Relaxed crystal structures

Sr2Mn2CuP2N (Immm), relaxed in r2SCAN:
{"group": "Immm", "cell": {"a": 3.844, "b": 3.893, "c": 19.853}, "sites": [["Sr", "4i", 0, 0, 0.4076], ["Cu", "2a", 0, 0, 0], ["N", "2b", 0.5, 0, 0], ["Mn", "4j", 0.5, 0, 0.2505], ["P", "4i", 0, 0, 0.1777]]}

Sr2MnCuP2F (Pmmn), relaxed in r2SCAN:
{"group": "Pmmn", "origin": 2, "cell": {"a": 4.07, "b": 4.184, "c": 16.135}, "sites": [["Sr", "2b", 0.25, 0.75, 0.8246], ["Sr", "2a", 0.25, 0.25, 0.4149], ["Mn", "2a", 0.25, 0.25, 0.0005], ["Cu", "2b", 0.25, 0.75, 0.2525], ["P", "2b", 0.25, 0.75, 0.0847], ["P", "2a", 0.25, 0.25, 0.6906], ["F", "2b", 0.25, 0.75, 0.4981]]}

Sr2FeCuAs2F2 (Pccm), relaxed in r2SCAN:
{"group": "Pccm", "cell": {"a": 8.892, "b": 5.735, "c": 5.735}, "sites": [["Fe", "2e", 0, 0, 0.25], ["Cu", "2g", 0, 0.5, 0.25], ["F", "2f", 0.5, 0, 0.25], ["F", "2h", 0.5, 0.5, 0.25], ["As", "4q", 0.1544, 0.2399, 0], ["Sr", "4q", 0.3409, 0.7493, 0]]}

Sr2FeCuP2F2 (Pccm), relaxed in r2SCAN:
{"group": "Pccm", "cell": {"a": 8.774, "b": 5.604, "c": 5.597}, "sites": [["Fe", "2e", 0, 0, 0.25], ["Cu", "2g", 0, 0.5, 0.25], ["F", "2f", 0.5, 0, 0.25], ["F", "2h", 0.5, 0.5, 0.25], ["P", "4q", 0.1439, 0.2373, 0], ["Sr", "4q", 0.3345, 0.7494, 0]]}

Sr2Mn2FeCuP4 (Pccm), relaxed in r2SCAN:
{"group": "Pccm", "cell": {"a": 12.276, "b": 5.545, "c": 5.544}, "sites": [["Fe", "2e", 0, 0, 0.25], ["Cu", "2g", 0, 0.5, 0.25], ["Mn", "2f", 0.5, 0, 0.25], ["Mn", "2h", 0.5, 0.5, 0.25], ["P", "4q", 0.1026, 0.2371, 0], ["P", "4q", 0.3859, 0.2492, 0], ["Sr", "4q", 0.2419, 0.7491, 0]]}
